Relaxed structures from a DFT study of atomic I adsorbed on Al-terminated γ-TiAl(110)

They can include metastable forms and reference structures, such as a clean host or a free molecule. Learned potentials proposed many of the starting structures, and made any amorphous part.

A slab (Al48ITi36), relaxed in rev-vdW-DF2 with the first 48 atoms held:
85
Lattice="12.1905 0 0 -4.0635 11.2331 0 0 0 25" pbc="T T F"
Al 0 1.404 6
Al 4.064 1.404 6
Al 8.127 1.404 6
Al 0 4.212 6
Al 4.064 4.212 6
Al 8.127 4.212 6
Al 0 7.021 6
Al 4.064 7.021 6
Al 8.127 7.021 6
Al 0 9.829 6
Al 4.064 9.829 6
Al 8.127 9.829 6
Ti 2.032 0 7.404
Ti 6.095 0 7.404
Ti 10.159 0 7.404
Ti 2.032 2.808 7.404
Ti 6.095 2.808 7.404
Ti 10.159 2.808 7.404
Ti -2.032 5.617 7.404
Ti 2.032 5.617 7.404
Ti 6.095 5.617 7.404
Ti -2.032 8.425 7.404
Ti 2.032 8.425 7.404
Ti 6.095 8.425 7.404
Al 0 1.404 8.808
Al 4.064 1.404 8.808
Al 8.127 1.404 8.808
Al 0 4.212 8.808
Al 4.064 4.212 8.808
Al 8.127 4.212 8.808
Al 0 7.021 8.808
Al 4.064 7.021 8.808
Al 8.127 7.021 8.808
Al 0 9.829 8.808
Al 4.064 9.829 8.808
Al 8.127 9.829 8.808
Ti 2.032 0 10.212
Ti 6.095 0 10.212
Ti 10.159 0 10.212
Ti 2.032 2.808 10.212
Ti 6.095 2.808 10.212
Ti 10.159 2.808 10.212
Ti -2.032 5.617 10.212
Ti 2.032 5.617 10.212
Ti 6.095 5.617 10.212
Ti -2.032 8.425 10.212
Ti 2.032 8.425 10.212
Ti 6.095 8.425 10.212
Al -0.002 1.403 11.636
Al 4.065 1.405 11.638
Al 8.127 1.403 11.635
Al -0.001 4.212 11.638
Al 4.065 4.214 11.636
Al 8.127 4.213 11.635
Al 0 7.014 11.622
Al 4.064 7.021 11.634
Al 8.127 7.021 11.634
Al 0 9.836 11.622
Al 4.064 9.828 11.634
Al 8.127 9.828 11.634
Ti 2.037 0.006 13.048
Ti 6.091 0.005 13.046
Ti 2.032 2.808 13.042
Ti 6.1 2.815 13.047
Ti 10.153 2.802 13.047
Ti -2.027 5.611 13.047
Ti 2.026 5.611 13.046
Ti -2.034 8.424 13.02
Ti 2.034 8.425 13.02
Ti 6.096 5.622 13.051
Ti 6.096 8.425 13.057
Ti 6.095 11.228 13.052
Al 0.002 1.4 14.368
Al 4.064 1.419 14.368
Al 8.123 1.401 14.369
Al 0 4.197 14.368
Al 4.061 4.217 14.368
Al 8.131 4.214 14.37
Al -0.001 6.974 14.439
Al 4.042 7.023 14.371
Al 8.149 7.024 14.371
Al 4.042 9.826 14.37
Al 8.148 9.826 14.372
Al 0 9.875 14.439
I 0.001 8.425 16.83

A slab (Al48ITi36), relaxed in rev-vdW-DF2 with the first 48 atoms held:
85
Lattice="12.1905 0 0 -4.0635 11.2331 0 0 0 25" pbc="T T F"
Al 0 1.404 6
Al 4.064 1.404 6
Al 8.127 1.404 6
Al 0 4.212 6
Al 4.064 4.212 6
Al 8.127 4.212 6
Al 0 7.021 6
Al 4.064 7.021 6
Al 8.127 7.021 6
Al 0 9.829 6
Al 4.064 9.829 6
Al 8.127 9.829 6
Ti 2.032 0 7.404
Ti 6.095 0 7.404
Ti 10.159 0 7.404
Ti 2.032 2.808 7.404
Ti 6.095 2.808 7.404
Ti 10.159 2.808 7.404
Ti -2.032 5.617 7.404
Ti 2.032 5.617 7.404
Ti 6.095 5.617 7.404
Ti -2.032 8.425 7.404
Ti 2.032 8.425 7.404
Ti 6.095 8.425 7.404
Al 0 1.404 8.808
Al 4.064 1.404 8.808
Al 8.127 1.404 8.808
Al 0 4.212 8.808
Al 4.064 4.212 8.808
Al 8.127 4.212 8.808
Al 0 7.021 8.808
Al 4.064 7.021 8.808
Al 8.127 7.021 8.808
Al 0 9.829 8.808
Al 4.064 9.829 8.808
Al 8.127 9.829 8.808
Ti 2.032 0 10.212
Ti 6.095 0 10.212
Ti 10.159 0 10.212
Ti 2.032 2.808 10.212
Ti 6.095 2.808 10.212
Ti 10.159 2.808 10.212
Ti -2.032 5.617 10.212
Ti 2.032 5.617 10.212
Ti 6.095 5.617 10.212
Ti -2.032 8.425 10.212
Ti 2.032 8.425 10.212
Ti 6.095 8.425 10.212
Al 4.064 1.404 11.626
Al -0.003 4.202 11.636
Al 4.067 4.22 11.62
Al 8.127 4.21 11.637
Al -0.005 7.002 11.628
Al 4.069 7.039 11.628
Al 8.127 7.021 11.64
Al -0.003 9.821 11.62
Al 4.066 9.84 11.636
Al 8.127 9.831 11.637
Al -0.011 1.404 11.66
Al 8.138 1.405 11.659
Ti 2.055 2.827 13.04
Ti 6.076 2.833 13.038
Ti 2.06 5.624 13.019
Ti 6.07 5.646 13.03
Ti -2.006 8.395 13.03
Ti 2.004 8.417 13.019
Ti -2.013 11.209 13.038
Ti 2.008 11.214 13.04
Ti 10.155 5.568 13.062
Ti 6.099 8.473 13.062
Ti 10.163 0.008 13.156
Ti 10.154 2.801 13.156
Al 4.064 1.404 14.35
Al 0.268 1.403 14.414
Al 7.861 1.405 14.412
Al 0.074 4.239 14.353
Al 4.067 4.232 14.357
Al 8.05 4.25 14.358
Al 0.009 6.997 14.354
Al 4.054 7.045 14.354
Al 8.127 7.021 14.354
Al -0.004 9.809 14.357
Al 3.99 9.802 14.354
Al 8.205 9.792 14.357
I 10.161 1.404 16.034

A slab (Al48ITi36), relaxed in rev-vdW-DF2 with the first 48 atoms held:
85
Lattice="12.1905 0 0 -4.0635 11.2331 0 0 0 25" pbc="T T F"
Al 0 1.404 6
Al 4.064 1.404 6
Al 8.127 1.404 6
Al 0 4.212 6
Al 4.064 4.212 6
Al 8.127 4.212 6
Al 0 7.021 6
Al 4.064 7.021 6
Al 8.127 7.021 6
Al 0 9.829 6
Al 4.064 9.829 6
Al 8.127 9.829 6
Ti 2.032 0 7.404
Ti 6.095 0 7.404
Ti 10.159 0 7.404
Ti 2.032 2.808 7.404
Ti 6.095 2.808 7.404
Ti 10.159 2.808 7.404
Ti -2.032 5.617 7.404
Ti 2.032 5.617 7.404
Ti 6.095 5.617 7.404
Ti -2.032 8.425 7.404
Ti 2.032 8.425 7.404
Ti 6.095 8.425 7.404
Al 0 1.404 8.808
Al 4.064 1.404 8.808
Al 8.127 1.404 8.808
Al 0 4.212 8.808
Al 4.064 4.212 8.808
Al 8.127 4.212 8.808
Al 0 7.021 8.808
Al 4.064 7.021 8.808
Al 8.127 7.021 8.808
Al 0 9.829 8.808
Al 4.064 9.829 8.808
Al 8.127 9.829 8.808
Ti 2.032 0 10.212
Ti 6.095 0 10.212
Ti 10.159 0 10.212
Ti 2.032 2.808 10.212
Ti 6.095 2.808 10.212
Ti 10.159 2.808 10.212
Ti -2.032 5.617 10.212
Ti 2.032 5.617 10.212
Ti 6.095 5.617 10.212
Ti -2.032 8.425 10.212
Ti 2.032 8.425 10.212
Ti 6.095 8.425 10.212
Al 0.001 1.403 11.635
Al 4.061 1.403 11.636
Al 8.128 1.405 11.638
Al 0 4.214 11.634
Al 4.062 4.212 11.638
Al 8.129 4.214 11.636
Al 0 7.022 11.634
Al 4.064 7.014 11.622
Al 8.128 7.021 11.634
Al 0 9.829 11.634
Al 4.063 9.836 11.622
Al 8.127 9.828 11.634
Ti 6.1 0.007 13.047
Ti 10.155 0.006 13.046
Ti 2.026 2.802 13.047
Ti 6.095 2.809 13.042
Ti 10.165 2.816 13.047
Ti 2.036 5.612 13.046
Ti 6.09 5.611 13.048
Ti 2.029 8.425 13.019
Ti 6.098 8.426 13.019
Ti -2.03 5.623 13.051
Ti -2.032 8.425 13.057
Ti -2.033 11.228 13.051
Al -0.004 1.402 14.369
Al 4.065 1.4 14.368
Al 8.128 1.421 14.367
Al 0.004 4.216 14.369
Al 4.062 4.197 14.367
Al 8.126 4.218 14.368
Al 0.022 7.025 14.371
Al 4.063 6.974 14.438
Al 8.106 7.023 14.372
Al 0.021 9.828 14.372
Al 8.105 9.826 14.371
Al 4.065 9.877 14.438
I 4.064 8.426 16.828
